Relaxed structures: bilayer HfSeS

The layers stand free in vacuum.

One layer alone (1 Hf, 1 S and 1 Se atoms), relaxed in r2SCAN+rVV10:
3
Lattice="3.6913 0 0 -1.8456 3.1967 0 0 0 25.92" pbc="T T F"
S 1.846 1.066 14.498
Hf 0 0 15.884
Se 0 2.131 17.491
